Relaxed point defects in Ti8N5 (R-3m)

Each is one defect in a periodic cell, named by the atoms that it adds and removes. Nearby atoms may have rearranged, and its site needn't be the most stable one. Unless it was free, the lattice is the bulk crystal's, which may come from another functional.

One N vacancy (N29Ti48), relaxed in r2SCAN:
77
Lattice="-2.9843 -1.723 9.673 -5.9685 -6.8919 -4.8365 5.9685 -6.8919 -4.8365" pbc="T T T"
Ti 0 -12.027 -8.414
N 0 -10.327 -7.245
Ti -1.514 -11.223 -6.089
Ti 1.515 -11.224 -6.092
N 0 -6.892 -4.837
Ti -1.527 -12.914 -3.578
Ti -2.975 -10.376 -3.577
Ti -0.003 -10.339 -3.558
Ti -4.451 -7.767 -3.576
Ti 4.459 -7.763 -3.575
Ti -1.459 -7.746 -3.584
Ti 1.46 -7.742 -3.585
Ti -3.009 -5.18 -3.585
Ti 0.001 -5.189 -3.595
Ti 3.011 -5.178 -3.585
N -2.986 -13.787 -2.399
N -1.495 -11.205 -2.404
N -2.977 -8.621 -2.412
N 0.002 -8.617 -2.408
N 2.98 -8.618 -2.413
N -4.478 -6.03 -2.441
N -1.496 -6.032 -2.433
N 1.499 -6.031 -2.431
N 4.479 -6.029 -2.438
N -2.984 -3.446 -2.418
N 2.984 -3.446 -2.418
Ti -4.509 -9.482 -1.252
Ti -5.968 -6.89 -1.306
Ti -2.993 -6.859 -1.259
Ti 0.002 -6.889 -1.277
Ti 2.995 -6.858 -1.257
Ti -1.516 -4.335 -1.261
Ti 1.518 -4.336 -1.258
Ti -2.99 -12.09 -1.25
Ti 0.006 -12.025 -1.247
Ti -1.473 -9.486 -1.241
Ti 1.474 -9.487 -1.247
N -0.001 -10.34 0.006
N -2.983 -5.167 -0.006
N 2.983 -5.168 0
Ti -4.458 -6.02 1.247
Ti -1.511 -6.021 1.241
Ti -2.991 -3.482 1.247
Ti 0.006 -3.417 1.25
Ti -4.502 -11.171 1.258
Ti -1.469 -11.171 1.261
Ti -5.979 -8.649 1.257
Ti -2.986 -8.618 1.277
Ti 0.009 -8.648 1.259
Ti 2.984 -8.616 1.306
Ti 1.524 -6.025 1.252
N -7.463 -9.477 2.438
N -4.484 -9.475 2.431
N -1.488 -9.474 2.433
N 1.494 -9.476 2.441
N -5.964 -6.889 2.413
N -2.986 -6.89 2.408
N -0.007 -6.885 2.412
N -4.476 -4.307 2.418
N -1.489 -4.302 2.404
N 1.492 -4.307 2.418
N 0.001 -1.72 2.399
Ti -5.995 -10.329 3.585
Ti -2.985 -10.318 3.595
Ti 0.024 -10.327 3.585
Ti -4.444 -7.765 3.585
Ti -1.526 -7.76 3.584
Ti -7.443 -7.744 3.575
Ti 1.467 -7.74 3.576
Ti -2.981 -5.167 3.558
Ti -0.009 -5.131 3.577
Ti -1.458 -2.592 3.578
N 0.001 -3.447 4.836
Ti -4.5 -4.283 6.092
Ti -1.47 -4.283 6.089
N -2.984 -5.18 7.245
Ti -2.985 -3.479 8.414
